Relaxed structures: I-42d CuInSe2(101) on Fm-3m K2S(110)

3 cells of CuInSe2(101) on 3 of K2S(110), with [11-1] along [001]; the film is strained by +3.7% and −1.5% in the plane and −0.8% along its normal. The learned potential PET-MAD placed the film on the substrate, for up to three pairs of terminations. DFT then relaxed up to 6 Å on each side of the interface, with the rest of the substrate held and the rest of the film rigid, and the same atoms of each slab alone.

The interface (30 Cu, 30 In, 42 K, 21 S and 60 Se atoms), relaxed in r2SCAN+rVV10:
183
Lattice="0 7.3655 0 -15.6245 0 0 0 0 56" pbc="T T F"
K -13.023 1.71 6.737
K -7.815 1.71 6.737
K -2.607 1.71 6.737
K -13.023 5.657 6.736
K -7.815 5.657 6.736
K -2.607 5.657 6.736
S -10.42 7.364 6.905
S -5.212 7.364 6.905
S -0.004 7.364 6.905
S -13.026 3.683 9.252
S -7.818 3.683 9.252
S -2.61 3.683 9.252
K -10.42 1.86 9.365
K -5.211 1.86 9.365
K -0.003 1.86 9.365
K -10.419 5.505 9.369
K -5.211 5.505 9.369
K -0.003 5.505 9.369
S -10.416 0 11.916
S -5.208 0 11.916
S 0 0 11.916
K -13.02 1.841 11.916
K -7.812 1.841 11.916
K -2.604 1.841 11.916
K -13.02 5.524 11.916
K -7.812 5.524 11.916
K -2.604 5.524 11.916
K -10.416 1.841 14.52
K -5.208 1.841 14.52
K 0 1.841 14.52
S -13.02 3.683 14.52
S -7.812 3.683 14.52
S -2.604 3.683 14.52
K -10.416 5.524 14.52
K -5.208 5.524 14.52
K 0 5.524 14.52
S -10.416 0 17.125
S -5.208 0 17.125
S 0 0 17.125
K -13.02 1.841 17.125
K -7.812 1.841 17.125
K -2.604 1.841 17.125
K -13.02 5.524 17.125
K -7.812 5.524 17.125
K -2.604 5.524 17.125
K -5.229 2.051 19.488
K -5.199 5.536 19.559
K -0.113 1.838 19.665
S -2.535 3.67 19.681
S -7.875 3.809 19.744
K -10.29 1.911 19.819
S -12.991 3.566 19.764
K -15.559 5.368 19.823
K -10.46 5.548 19.793
S -5.146 0.22 21.744
K -13.238 1.075 21.842
K -2.932 5.519 22.18
K -7.622 5.961 22.158
S -10.312 0.266 22.617
K -7.522 2.004 22.582
K -2.718 1.954 22.586
S -15.443 6.398 22.723
K -12.664 4.915 22.823
Se -13.102 2.345 24.577
Se -7.979 4.381 24.739
Se -2.821 7.156 24.75
In -11.081 0.772 24.951
In -0.562 5.985 25.056
Se -1.288 3.462 25.602
Se -6.645 0.599 25.714
Se -11.901 5.809 25.831
In -6.481 3.074 26.311
In -14.81 2.19 26.481
In -9.816 4.527 26.565
In -4.432 6.934 26.643
Se -10.12 1.982 27.174
Se -15.228 7.074 27.25
Se -4.676 4.44 27.473
Cu -8.013 0.916 27.677
Cu -2.505 3.306 27.672
Cu -13.227 5.854 27.832
Se -3.185 1.041 28.424
Se -13.608 3.519 28.415
Se -8.442 5.899 28.375
Cu -11.69 2.166 29.028
Cu -6.522 4.59 29.046
Cu -1.246 7.076 29.026
Se -7.057 2.227 29.514
Se -1.791 4.745 29.517
Se -12.22 7.207 29.553
In -4.925 0.954 30.351
In -15.341 3.409 30.351
In -10.133 5.864 30.351
Se -0.401 0.929 30.963
Se -10.817 3.384 30.963
Se -5.609 5.839 30.963
In -8.589 2.184 31.62
In -3.381 4.639 31.62
In -13.797 7.094 31.62
Se -3.848 2.159 32.41
Se -14.265 4.614 32.41
Se -9.056 7.069 32.41
Cu -1.809 0.954 32.929
Cu -12.225 3.409 32.929
Cu -7.017 5.864 32.929
Se -12.585 1.07 33.524
Se -7.377 3.525 33.524
Se -2.169 5.981 33.524
Cu -5.473 2.187 34.199
Cu -0.265 4.643 34.199
Cu -10.681 7.098 34.199
Se -0.783 2.303 34.663
Se -11.2 4.758 34.663
Se -5.992 7.213 34.663
In -14.305 0.968 35.487
In -9.097 3.423 35.487
In -3.889 5.878 35.487
Se -9.781 0.943 36.1
Se -4.573 3.398 36.1
Se -14.989 5.853 36.1
In -2.345 2.198 36.757
In -12.761 4.653 36.757
In -7.553 7.108 36.757
Se -13.229 2.173 37.546
Se -8.021 4.628 37.546
Se -2.813 7.083 37.546
Cu -11.189 0.968 38.065
Cu -5.981 3.423 38.065
Cu -0.773 5.878 38.065
Se -6.341 1.084 38.66
Se -1.133 3.539 38.66
Se -11.549 5.995 38.66
Cu -14.854 2.201 39.335
Cu -9.646 4.656 39.335
Cu -4.438 7.112 39.335
Se -10.164 2.317 39.799
Se -4.956 4.772 39.799
Se -15.372 7.227 39.799
In -8.061 0.982 40.624
In -2.853 3.437 40.624
In -13.269 5.892 40.624
Se -3.538 0.957 41.236
Se -13.954 3.412 41.236
Se -8.746 5.867 41.236
In -11.725 2.212 41.894
In -6.517 4.667 41.894
In -1.309 7.122 41.894
Se -6.985 2.187 42.683
Se -1.777 4.642 42.683
Se -12.193 7.097 42.683
Cu -4.946 0.982 43.202
Cu -15.362 3.437 43.202
Cu -10.154 5.892 43.202
Se -0.097 1.098 43.797
Se -10.514 3.553 43.797
Se -5.306 6.008 43.797
Cu -8.61 2.215 44.472
Cu -3.402 4.67 44.472
Cu -13.818 7.125 44.472
Se -3.949 2.361 44.931
Se -14.366 4.816 44.931
Se -9.157 7.271 44.931
In -1.82 1.111 45.761
In -12.236 3.566 45.761
In -7.028 6.021 45.761
Se -12.857 1.044 46.286
Se -7.649 3.499 46.286
Se -2.44 5.954 46.286
In -5.419 2.352 47.125
In -0.211 4.807 47.125
In -10.627 7.263 47.125
Se -0.599 2.248 47.782
Se -11.016 4.703 47.782
Se -5.808 7.159 47.782
Cu -14.356 0.363 47.914
Cu -9.148 2.818 47.914
Cu -3.94 5.273 47.914
Cu -7.841 0.51 48.512
Cu -2.632 2.965 48.512
Cu -13.049 5.421 48.512
Se -9.879 1.107 49.273
Se -4.67 3.562 49.273
Se -15.087 6.017 49.273

The strained slab of I-42d CuInSe2(101) alone (30 Cu, 30 In and 60 Se atoms), relaxed in r2SCAN+rVV10:
120
Lattice="0 7.3655 0 -15.6245 0 0 0 0 38.4" pbc="T T F"
Se -13.198 2.172 6.804
Se -7.991 4.619 6.803
Se -2.782 7.079 6.807
Se -6.671 0.771 7.992
Se -1.461 3.234 7.997
Se -11.876 5.691 7.995
In -11.566 0.849 8.161
In -6.36 3.294 8.161
In -1.149 5.756 8.163
In -14.852 2.172 8.756
In -9.644 4.628 8.755
In -4.439 7.076 8.756
Se -9.97 2.131 9.699
Se -4.766 4.58 9.698
Se -15.178 7.04 9.7
Cu -7.887 0.888 10.057
Cu -2.687 3.335 10.059
Cu -13.099 5.792 10.059
Se -3.218 1.024 10.711
Se -13.633 3.482 10.713
Se -8.425 5.94 10.711
Cu -11.718 2.166 11.377
Cu -6.511 4.625 11.38
Cu -1.302 7.077 11.377
Se -7.019 2.279 11.859
Se -1.813 4.732 11.857
Se -12.228 7.188 11.858
In -4.92 0.97 12.675
In -15.337 3.425 12.675
In -10.129 5.88 12.675
Se -0.397 0.945 13.287
Se -10.813 3.401 13.287
Se -5.605 5.856 13.287
In -8.585 2.2 13.944
In -3.377 4.656 13.944
In -13.793 7.111 13.944
Se -3.844 2.176 14.734
Se -14.261 4.631 14.734
Se -9.052 7.086 14.734
Cu -1.805 0.97 15.253
Cu -12.221 3.425 15.253
Cu -7.013 5.88 15.253
Se -12.581 1.087 15.848
Se -7.373 3.542 15.848
Se -2.165 5.997 15.848
Cu -5.469 2.204 16.523
Cu -0.261 4.659 16.523
Cu -10.677 7.114 16.523
Se -0.779 2.319 16.987
Se -11.196 4.775 16.987
Se -5.987 7.23 16.987
In -14.301 0.984 17.811
In -9.093 3.439 17.811
In -3.885 5.894 17.811
Se -9.777 0.959 18.424
Se -4.569 3.414 18.424
Se -14.985 5.87 18.424
In -2.341 2.214 19.081
In -12.757 4.67 19.081
In -7.549 7.125 19.081
Se -13.225 2.189 19.87
Se -8.017 4.645 19.87
Se -2.809 7.1 19.87
Cu -11.185 0.984 20.389
Cu -5.977 3.439 20.389
Cu -0.769 5.894 20.389
Se -6.337 1.101 20.984
Se -1.129 3.556 20.984
Se -11.545 6.011 20.984
Cu -14.85 2.218 21.659
Cu -9.642 4.673 21.659
Cu -4.434 7.128 21.659
Se -10.16 2.333 22.123
Se -4.952 4.788 22.123
Se -15.368 7.244 22.123
In -8.057 0.998 22.948
In -2.849 3.453 22.948
In -13.265 5.908 22.948
Se -3.533 0.973 23.56
Se -13.95 3.428 23.56
Se -8.742 5.883 23.56
In -11.721 2.228 24.218
In -6.513 4.683 24.218
In -1.305 7.139 24.218
Se -6.981 2.203 25.007
Se -1.773 4.659 25.007
Se -12.189 7.114 25.007
Cu -4.941 0.998 25.526
Cu -15.358 3.453 25.526
Cu -10.15 5.908 25.526
Se -0.093 1.114 26.121
Se -10.51 3.57 26.121
Se -5.301 6.025 26.121
Cu -8.606 2.232 26.796
Cu -3.398 4.687 26.796
Cu -13.814 7.142 26.796
Se -3.945 2.377 27.255
Se -14.362 4.832 27.255
Se -9.153 7.287 27.255
In -1.816 1.127 28.085
In -12.232 3.582 28.085
In -7.024 6.037 28.085
Se -12.853 1.06 28.61
Se -7.645 3.515 28.61
Se -2.436 5.971 28.61
In -5.415 2.369 29.449
In -0.207 4.824 29.449
In -10.623 7.279 29.449
Se -0.595 2.265 30.106
Se -11.012 4.72 30.106
Se -5.803 7.175 30.106
Cu -14.352 0.379 30.238
Cu -9.144 2.834 30.238
Cu -3.936 5.29 30.238
Cu -7.837 0.527 30.836
Cu -2.628 2.982 30.836
Cu -13.045 5.437 30.836
Se -9.874 1.123 31.597
Se -4.666 3.578 31.597
Se -15.083 6.033 31.597

The interface (30 Cu, 30 In, 42 K, 21 S and 60 Se atoms), relaxed in r2SCAN+rVV10:
183
Lattice="0 7.3655 0 -15.6245 0 0 0 0 56" pbc="T T F"
K -13.023 1.71 6.904
K -7.815 1.71 6.904
K -2.607 1.71 6.904
K -13.023 5.657 6.903
K -7.815 5.657 6.903
K -2.607 5.657 6.903
S -10.42 7.364 7.072
S -5.212 7.364 7.072
S -0.004 7.364 7.072
S -13.026 3.683 9.419
S -7.818 3.683 9.419
S -2.61 3.683 9.419
K -10.42 1.86 9.532
K -5.211 1.86 9.532
K -0.003 1.86 9.532
K -10.419 5.505 9.536
K -5.211 5.505 9.536
K -0.003 5.505 9.536
S -10.416 0 12.084
S -5.208 0 12.084
S 0 0 12.084
K -13.02 1.841 12.084
K -7.812 1.841 12.084
K -2.604 1.841 12.084
K -13.02 5.524 12.084
K -7.812 5.524 12.084
K -2.604 5.524 12.084
K -10.416 1.841 14.688
K -5.208 1.841 14.688
K 0 1.841 14.688
S -13.02 3.683 14.688
S -7.812 3.683 14.688
S -2.604 3.683 14.688
K -10.416 5.524 14.688
K -5.208 5.524 14.688
K 0 5.524 14.688
S -10.416 0 17.292
S -5.208 0 17.292
S 0 0 17.292
K -13.02 1.841 17.292
K -7.812 1.841 17.292
K -2.604 1.841 17.292
K -13.02 5.524 17.292
K -7.812 5.524 17.292
K -2.604 5.524 17.292
K -0.088 2.15 19.593
K -5.179 1.95 19.789
K -10.49 5.228 19.789
K -5.263 5.514 19.843
K -15.563 5.675 19.85
S -13.051 3.615 19.875
S -2.635 3.86 19.947
S -7.82 3.583 19.971
K -10.29 1.605 20.069
S -0.044 0.541 22.046
S -5.247 0.17 22.201
K -12.812 1.537 22.275
K -7.773 5.618 22.414
K -2.503 5.891 22.39
S -10.771 6.462 22.542
K -2.767 2.155 22.714
K -13.593 5.203 22.733
K -7.523 2.06 23.03
Cu -10.514 4.853 23.989
Cu -15.407 1.012 24.183
Cu -5.065 6.607 24.162
Se -10.62 2.514 24.436
Se -5.484 4.287 24.514
Se -0.437 6.172 24.896
Cu -9.383 0.948 25.735
Se -14.522 2.708 25.659
Cu -4.052 2.985 25.846
Se -9.189 5.911 25.834
Se -4.052 0.606 25.859
Cu -14.349 5.079 26.04
In -12.16 1.74 26.429
In -7.057 4.484 26.573
In -1.982 6.613 26.832
Se -7.817 1.998 27.213
Se -12.954 6.601 27.187
Se -2.667 4.115 27.365
In -5.684 0.66 27.915
In -0.368 2.969 27.882
In -10.747 5.43 27.898
Se -11.345 2.98 28.64
Se -6.07 5.558 28.73
Se -0.83 0.539 28.773
Cu -14.373 6.717 29.139
Cu -9.267 1.841 29.162
Cu -4.102 4.284 29.265
Se -4.424 1.955 29.797
Se -14.841 4.41 29.797
Se -9.633 6.866 29.797
Cu -2.521 0.617 30.472
Cu -12.937 3.072 30.472
Cu -7.729 5.527 30.472
Se -13.455 0.733 30.936
Se -8.247 3.188 30.936
Se -3.039 5.643 30.936
In -6.144 1.853 31.761
In -0.936 4.308 31.761
In -11.353 6.763 31.761
Se -1.621 1.828 32.373
Se -12.037 4.283 32.373
Se -6.829 6.738 32.373
In -15.017 0.628 33.03
In -9.809 3.083 33.03
In -4.6 5.538 33.03
Se -10.276 0.603 33.82
Se -5.068 3.058 33.82
Se -15.485 5.513 33.82
Cu -3.029 1.853 34.338
Cu -13.445 4.308 34.338
Cu -8.237 6.763 34.338
Se -13.805 1.969 34.934
Se -8.597 4.424 34.934
Se -3.389 6.879 34.934
Cu -11.901 0.631 35.608
Cu -6.693 3.086 35.608
Cu -1.485 5.541 35.608
Se -7.211 0.747 36.073
Se -2.003 3.202 36.073
Se -12.419 5.657 36.073
In -15.525 1.866 36.897
In -10.317 4.322 36.897
In -5.109 6.777 36.897
Se -11.001 1.842 37.509
Se -5.793 4.297 37.509
Se -0.585 6.752 37.509
In -8.773 0.642 38.167
In -3.565 3.097 38.167
In -13.981 5.552 38.167
Se -4.032 0.617 38.956
Se -14.449 3.072 38.956
Se -9.241 5.527 38.956
Cu -12.409 1.866 39.475
Cu -7.201 4.322 39.475
Cu -1.993 6.777 39.475
Se -7.561 1.983 40.07
Se -2.353 4.438 40.07
Se -12.769 6.893 40.07
Cu -5.657 0.645 40.745
Cu -0.449 3.1 40.745
Cu -10.866 5.555 40.745
Se -0.968 0.761 41.209
Se -11.384 3.216 41.209
Se -6.176 5.671 41.209
In -9.281 1.88 42.034
In -4.073 4.335 42.034
In -14.489 6.791 42.034
Se -4.757 1.856 42.646
Se -15.174 4.311 42.646
Se -9.966 6.766 42.646
In -2.529 0.656 43.303
In -12.945 3.111 43.303
In -7.737 5.566 43.303
Se -13.429 0.655 44.087
Se -8.221 3.11 44.087
Se -3.013 5.565 44.087
Cu -6.192 1.882 44.619
Cu -0.983 4.338 44.619
Cu -11.4 6.793 44.619
Se -1.348 2.005 45.206
Se -11.764 4.46 45.206
Se -6.556 6.915 45.206
Cu -14.952 0.828 45.975
Cu -9.743 3.283 45.975
Cu -4.535 5.738 45.975
Se -10.293 0.881 46.241
Se -5.085 3.337 46.241
Se -15.501 5.792 46.241
In -3.065 1.889 47.208
In -13.481 4.345 47.208
In -8.273 6.8 47.208
In -12.326 0.395 47.722
In -7.118 2.85 47.722
In -1.909 5.305 47.722
Se -14.285 1.99 47.975
Se -9.077 4.446 47.975
Se -3.869 6.901 47.975
Se -7.209 0.768 49.112
Se -2.001 3.223 49.112
Se -12.417 5.678 49.112

The strained slab of I-42d CuInSe2(101) alone (30 Cu, 30 In and 60 Se atoms), relaxed in r2SCAN+rVV10:
120
Lattice="0 7.3655 0 -15.6245 0 0 0 0 38.4" pbc="T T F"
Se -10.878 1.722 6.819
Se -5.697 4.168 6.802
Se -0.49 6.622 6.803
Cu -15.23 1.208 7.548
Cu -10.026 3.688 7.548
Cu -4.819 6.12 7.549
Cu -9.194 1.026 8.209
Cu -3.982 3.641 8.205
Cu -14.398 6.095 8.203
Se -4.014 0.761 8.299
Se -14.422 3.215 8.294
Se -9.211 5.689 8.305
In -12.262 1.846 8.989
In -7.056 4.285 8.992
In -1.855 6.752 8.988
Se -7.759 1.838 9.813
Se -2.535 4.312 9.838
Se -12.953 6.771 9.836
In -5.556 0.534 10.395
In -0.335 2.984 10.391
In -10.76 5.442 10.398
Se -0.906 0.545 11.167
Se -11.317 2.999 11.17
Se -6.115 5.453 11.167
Cu -9.273 1.838 11.7
Cu -4.076 4.295 11.708
Cu -14.493 6.75 11.707
Se -4.424 1.961 12.287
Se -14.84 4.416 12.287
Se -9.632 6.871 12.287
Cu -2.52 0.622 12.962
Cu -12.937 3.078 12.962
Cu -7.729 5.533 12.962
Se -13.455 0.738 13.426
Se -8.247 3.193 13.426
Se -3.039 5.649 13.426
In -6.144 1.858 14.251
In -0.936 4.313 14.251
In -11.352 6.768 14.251
Se -1.62 1.833 14.863
Se -12.037 4.288 14.863
Se -6.829 6.743 14.863
In -15.016 0.633 15.52
In -9.808 3.088 15.52
In -4.6 5.543 15.52
Se -10.276 0.608 16.31
Se -5.068 3.063 16.31
Se -15.484 5.519 16.31
Cu -3.028 1.858 16.829
Cu -13.445 4.313 16.829
Cu -8.236 6.768 16.829
Se -13.805 1.974 17.424
Se -8.596 4.43 17.424
Se -3.388 6.885 17.424
Cu -11.901 0.636 18.099
Cu -6.693 3.091 18.099
Cu -1.485 5.547 18.099
Se -7.211 0.752 18.563
Se -2.003 3.207 18.563
Se -12.419 5.662 18.563
In -15.525 1.872 19.387
In -10.316 4.327 19.387
In -5.108 6.782 19.387
Se -11.001 1.847 20
Se -5.793 4.302 20
Se -0.585 6.757 20
In -8.773 0.647 20.657
In -3.564 3.102 20.657
In -13.981 5.557 20.657
Se -4.032 0.622 21.446
Se -14.448 3.077 21.446
Se -9.24 5.532 21.446
Cu -12.409 1.872 21.965
Cu -7.201 4.327 21.965
Cu -1.993 6.782 21.965
Se -7.561 1.988 22.56
Se -2.353 4.444 22.56
Se -12.769 6.899 22.56
Cu -5.657 0.65 23.235
Cu -0.449 3.105 23.235
Cu -10.865 5.561 23.235
Se -0.967 0.766 23.699
Se -11.383 3.221 23.699
Se -6.175 5.676 23.699
In -9.281 1.886 24.524
In -4.073 4.341 24.524
In -14.489 6.796 24.524
Se -4.757 1.861 25.136
Se -15.173 4.316 25.136
Se -9.965 6.771 25.136
In -2.529 0.661 25.794
In -12.945 3.116 25.794
In -7.737 5.571 25.794
Se -13.429 0.66 26.577
Se -8.22 3.115 26.577
Se -3.012 5.571 26.577
Cu -6.191 1.888 27.109
Cu -0.983 4.343 27.109
Cu -11.399 6.798 27.109
Se -1.348 2.01 27.697
Se -11.764 4.465 27.697
Se -6.556 6.92 27.697
Cu -14.951 0.833 28.465
Cu -9.743 3.288 28.465
Cu -4.535 5.743 28.465
Se -10.292 0.887 28.731
Se -5.084 3.342 28.731
Se -15.501 5.797 28.731
In -3.065 1.895 29.699
In -13.481 4.35 29.699
In -8.273 6.805 29.699
In -12.326 0.4 30.212
In -7.117 2.855 30.212
In -1.909 5.311 30.212
Se -14.285 1.996 30.466
Se -9.076 4.451 30.466
Se -3.868 6.906 30.466
Se -7.209 0.773 31.602
Se -2.001 3.228 31.602
Se -12.417 5.684 31.602
